Relaxed surfaces of Zr3AlCu2N (Fd-3m)

Miller indices refer to the conventional cell with roughly a = 11.9 Å. A slab's termination, or an adsorbate's site, needn't be the most stable one. Unless it was free, the lattice is the bulk crystal's, which may come from another functional.

A (111) slab (8 Al, 16 Cu, 8 N and 24 Zr atoms), relaxed in PBEsol with the first 21 atoms held:
56
Lattice="8.4046 0 0 -4.2023 7.2786 0 0 0 27.1471" pbc="T T F"
Zr 4.707 0.291 11.894
Zr 7.9 0.291 11.894
Zr 6.303 3.056 11.894
N 0 2.426 12.339
N 4.202 2.426 12.339
Al -2.101 6.066 12.339
N 2.101 6.066 12.339
Zr 2.101 1.796 12.785
Zr 0.505 4.561 12.785
Zr 3.697 4.561 12.785
Cu -2.101 4.509 14.362
Cu -3.449 6.844 14.362
Cu -0.753 6.844 14.362
Zr -0.505 2.135 14.5
Zr 4.707 2.135 14.5
Zr 2.101 6.649 14.5
Cu 2.101 3.639 14.978
Al 2.101 1.213 15.77
N 6.303 1.213 15.77
Al 0 4.852 15.77
Al 4.202 4.852 15.77
Zr 2.101 1.732 7.689
Cu -0.763 1.986 7.738
Cu 4.965 1.986 7.738
Zr 0.449 4.593 7.689
Zr 3.753 4.593 7.689
Cu 2.101 6.947 7.738
Cu -2.101 6.066 8.227
N 2.101 3.639 8.767
Al -2.101 3.689 8.926
Al -4.159 7.254 8.926
Al -0.043 7.254 8.926
Cu 6.303 1.213 9.798
Zr 0.528 2.731 10.15
Zr 3.674 2.731 10.15
Zr 2.101 5.456 10.15
Cu 2.101 0.358 10.356
Cu -0.74 5.28 10.356
Cu 4.943 5.28 10.356
Cu -2.101 6.066 16.582
Zr 4.699 0.287 17.003
Zr 7.908 0.287 17.003
Zr 6.303 3.066 17.003
Cu 0.757 2.863 17.233
Cu 3.445 2.863 17.233
Cu 2.101 5.192 17.233
Zr 2.101 0.6 18.736
Zr -0.531 5.159 18.736
Zr 4.734 5.159 18.736
N -2.101 3.672 19.243
N -4.174 7.262 19.243
N -0.028 7.262 19.243
Al 2.101 3.639 19.4
Zr -0.562 2.102 19.554
Zr 4.764 2.102 19.554
Zr 2.101 6.714 19.554

A (110) slab (12 Al, 24 Cu, 12 N and 36 Zr atoms), relaxed in PBEsol with the first 28 atoms held:
84
Lattice="8.4046 0 0 0 11.886 0 0 0 26.2593" pbc="T T F"
N 0 0 11.702
N 4.202 0 11.702
Zr 2.101 0.772 11.702
Cu 0.753 3.504 11.702
Cu 3.449 3.504 11.702
Zr 6.303 3.743 11.702
Al 0 5.943 11.702
Al 4.202 5.943 11.702
Zr 2.101 8.143 11.702
Cu 4.956 8.382 11.702
Cu 7.651 8.382 11.702
Zr 6.303 11.114 11.702
Cu 2.101 5.41 13.05
Cu 6.303 6.476 13.05
Zr 4.707 1.486 13.299
Zr 7.9 1.486 13.299
Zr 0.505 10.4 13.299
Zr 3.697 10.4 13.299
Al 2.101 2.971 13.803
N 6.303 2.971 13.803
N 2.101 8.914 13.803
Al 6.303 8.914 13.803
Zr 4.707 4.457 14.308
Zr 7.9 4.457 14.308
Zr 0.505 7.429 14.308
Zr 3.697 7.429 14.308
Cu 2.101 0.533 14.557
Cu 6.303 11.353 14.557
Zr 2.101 5.245 7.513
Zr 6.303 6.641 7.513
Al 0 0 7.627
Al 4.202 0 7.627
Zr 6.303 2.166 7.577
N 0 5.943 7.62
N 4.202 5.943 7.62
Zr 2.101 9.719 7.577
Cu 0.777 2.375 7.678
Cu 3.425 2.375 7.678
Cu 4.979 9.51 7.678
Cu 7.628 9.51 7.678
Cu 2.101 0.494 8.906
Cu 6.303 11.392 8.906
Zr 4.711 4.436 9.037
Zr 7.896 4.436 9.037
Zr 0.509 7.45 9.037
Zr 3.694 7.45 9.037
Al 2.101 3.029 9.644
N 6.303 2.962 9.582
N 2.101 8.924 9.582
Al 6.303 8.857 9.644
Zr 4.727 1.497 10.148
Zr 7.88 1.497 10.148
Zr 0.525 10.389 10.148
Zr 3.677 10.389 10.148
Cu 2.101 5.452 10.332
Cu 6.303 6.434 10.332
Al 0 0 15.871
Al 4.202 0 15.871
Zr 6.303 2.175 15.895
Cu 0.75 2.427 15.884
Cu 3.452 2.427 15.884
Zr 2.101 5.193 15.927
N 0 5.943 15.924
N 4.202 5.943 15.924
Zr 6.303 6.693 15.927
Cu 4.952 9.459 15.884
Cu 7.655 9.459 15.884
Zr 2.101 9.711 15.895
Cu 2.101 0.515 17.296
Cu 6.303 11.371 17.296
Zr 4.767 4.427 17.517
Zr 7.84 4.427 17.517
Zr 0.565 7.459 17.517
Zr 3.637 7.459 17.517
Al 2.101 2.962 17.989
Al 6.303 8.924 17.989
N 6.303 2.891 18.123
N 2.101 8.995 18.123
Zr 4.631 1.505 18.318
Zr 7.976 1.505 18.318
Zr 0.428 10.381 18.318
Zr 3.774 10.381 18.318
Cu 2.101 5.34 18.54
Cu 6.303 6.546 18.54

A (100) slab (8 Al, 16 Cu, 8 N and 24 Zr atoms), relaxed in PBEsol with the first 21 atoms held:
56
Lattice="8.4046 0 0 0 8.4046 0 0 0 26.1719" pbc="T T F"
Zr 6.303 4.202 11.186
Cu 6.303 1.348 11.424
Cu 6.303 7.057 11.424
Al 0 0 11.957
Al 4.202 0 11.957
N 0 4.202 11.957
N 4.202 4.202 11.957
Cu 2.101 1.348 12.49
Cu 2.101 7.057 12.49
Zr 2.101 4.202 12.729
Zr 4.707 2.606 13.443
Zr 7.9 2.606 13.443
Zr 4.707 5.799 13.443
Zr 7.9 5.799 13.443
Zr 6.303 0 14.157
Cu 0.753 0 14.396
Cu 3.449 0 14.396
Al 2.101 2.101 14.929
N 6.303 2.101 14.929
Al 2.101 6.303 14.929
N 6.303 6.303 14.929
Zr 0.571 1.578 7.559
Zr 3.631 1.578 7.559
Zr 0.571 6.827 7.559
Zr 3.631 6.827 7.559
Zr 2.101 4.202 8.316
Cu 4.952 4.202 8.474
Cu 7.655 4.202 8.474
N 2.101 2.053 8.992
Al 6.303 2.098 8.975
Al 6.303 6.306 8.975
N 2.101 6.351 8.992
Cu 4.953 0 9.489
Cu 7.654 0 9.489
Zr 2.101 0 9.774
Zr 0.512 2.614 10.457
Zr 3.691 2.614 10.457
Zr 0.512 5.791 10.457
Zr 3.691 5.791 10.457
Cu 0.737 4.202 15.363
Cu 3.466 4.202 15.363
Zr 6.303 4.202 15.605
Zr 4.689 1.603 16.461
Zr 7.918 1.603 16.461
Zr 4.689 6.802 16.461
Zr 7.918 6.802 16.461
Cu 2.101 2.895 17.209
Cu 2.101 5.509 17.209
Zr 2.101 0 17.313
N 4.279 0 17.798
N 8.328 0 17.798
Al 0.081 4.202 17.826
Al 4.121 4.202 17.826
Cu 6.303 2.968 18.18
Cu 6.303 5.437 18.18
Zr 6.303 0 18.513

A (211) slab (20 Al, 40 Cu, 20 N and 60 Zr atoms), relaxed in PBEsol with the first 52 atoms held:
140
Lattice="8.4046 0 0 0 20.5871 0 0 0 27.131" pbc="T T F"
Zr 4.707 1.27 11.431
Zr 7.9 1.27 11.431
Zr 4.707 16.71 11.431
Zr 7.9 16.71 11.431
Cu 2.101 15.133 11.482
Cu 4.956 8.27 11.574
Cu 7.651 8.27 11.574
Zr 2.101 2.986 11.769
Zr 2.101 8.132 11.769
Al 2.101 0 12.352
N 6.303 0 12.352
Cu 6.303 6.07 12.352
N 2.101 10.294 12.352
Al 6.303 10.294 12.352
Cu 6.303 14.517 12.352
Zr 2.101 12.455 12.935
Zr 2.101 17.601 12.935
Cu 4.956 12.317 13.131
Cu 7.651 12.317 13.131
Cu 2.101 5.454 13.222
Zr 4.707 3.877 13.274
Zr 7.9 3.877 13.274
Zr 4.707 19.317 13.274
Zr 7.9 19.317 13.274
Al 0 6.862 13.566
Al 4.202 6.862 13.566
N 0 17.156 13.566
N 4.202 17.156 13.566
Cu 6.303 8.27 13.909
Zr 0.505 9.848 13.857
Zr 3.697 9.848 13.857
Zr 0.505 14.995 13.857
Zr 3.697 14.995 13.857
Cu 0.753 1.408 14.001
Cu 3.449 1.408 14.001
Zr 6.303 1.27 14.196
Zr 6.303 16.71 14.196
Al 2.101 3.431 14.779
N 6.303 3.431 14.779
Cu 2.101 7.655 14.779
N 2.101 13.725 14.779
Al 6.303 13.725 14.779
Cu 2.101 19.794 14.779
Zr 6.303 5.592 15.362
Zr 6.303 10.739 15.362
Cu 0.753 5.454 15.557
Cu 3.449 5.454 15.557
Cu 6.303 19.179 15.649
Zr 0.505 12.455 15.7
Zr 3.697 12.455 15.7
Zr 0.505 17.601 15.7
Zr 3.697 17.601 15.7
Al 2.101 13.617 7.693
N 6.303 13.471 7.827
Cu 6.303 19.749 7.849
Zr 2.101 5.546 8.217
Zr 2.101 10.631 8.19
Zr 4.657 12.464 8.423
Zr 7.95 12.464 8.423
Cu 4.96 5.425 8.493
Cu 7.647 5.425 8.493
Zr 4.63 17.645 8.491
Zr 7.977 17.645 8.491
N 4.25 10.279 8.646
N 8.357 10.279 8.646
Cu 2.101 19.207 8.61
Al 0.032 0.002 8.748
Al 4.171 0.002 8.748
Zr 0.518 2.988 9.027
Zr 3.684 2.988 9.027
Zr 0.527 8.159 9.039
Zr 3.675 8.159 9.039
Cu 6.303 1.356 9.133
Zr 6.303 14.989 9.224
Cu 0.751 15.11 9.193
Cu 3.451 15.11 9.193
Zr 6.303 9.915 9.359
N 6.303 17.159 9.822
Cu 2.101 0.827 9.926
N 2.101 6.859 9.939
Al 6.303 6.983 9.896
Al 2.101 17.129 9.944
Cu 2.101 12.853 10.043
Zr 6.303 3.84 10.512
Zr 6.303 19.281 10.546
Cu 6.303 12.272 10.803
Cu 0.729 19.156 10.756
Cu 3.474 19.156 10.756
Zr 0.496 5.594 10.873
Zr 3.706 5.594 10.873
Zr 0.497 10.739 10.873
Zr 3.705 10.739 10.873
N 0.023 3.431 11.11
N 4.179 3.431 11.11
Al 4.236 13.716 11.131
Al 8.37 13.716 11.131
Al 4.208 0.03 15.955
Al 8.399 0.03 15.955
N 4.225 10.298 16.019
N 8.382 10.298 16.019
Zr 4.699 2.969 16.238
Zr 7.908 2.969 16.238
Zr 4.716 8.126 16.324
Zr 7.891 8.126 16.324
Cu 2.101 1.409 16.361
Cu 4.936 15.16 16.366
Cu 7.671 15.16 16.366
Zr 2.101 9.844 16.503
Zr 2.101 15.051 16.594
N 6.303 6.801 17.242
Cu 6.303 12.922 17.183
Al 6.303 17.184 17.197
Cu 6.303 0.805 17.27
Al 2.101 6.725 17.254
N 2.101 17.203 17.303
Zr 2.101 19.395 17.67
Zr 2.101 3.728 17.783
Cu 4.943 19.211 17.883
Cu 7.664 19.211 17.883
Zr 4.708 5.498 18.094
Zr 7.899 5.498 18.094
Cu 2.101 12.335 18.062
Zr 4.749 10.747 18.197
Zr 7.858 10.747 18.197
Al 4.215 13.734 18.357
Al 8.392 13.734 18.357
N 0.056 3.361 18.47
N 4.147 3.361 18.47
Cu 6.303 15.117 18.524
Zr 0.357 1.21 18.635
Zr 3.846 1.21 18.635
Zr 0.447 16.726 18.641
Zr 3.755 16.726 18.641
Cu 0.758 8.256 18.686
Cu 3.444 8.256 18.686
Zr 6.303 3.094 18.902
Zr 6.303 8.153 19.011
Cu 2.101 14.592 19.29
N 6.303 10.118 19.379
Al 2.101 10.257 19.368
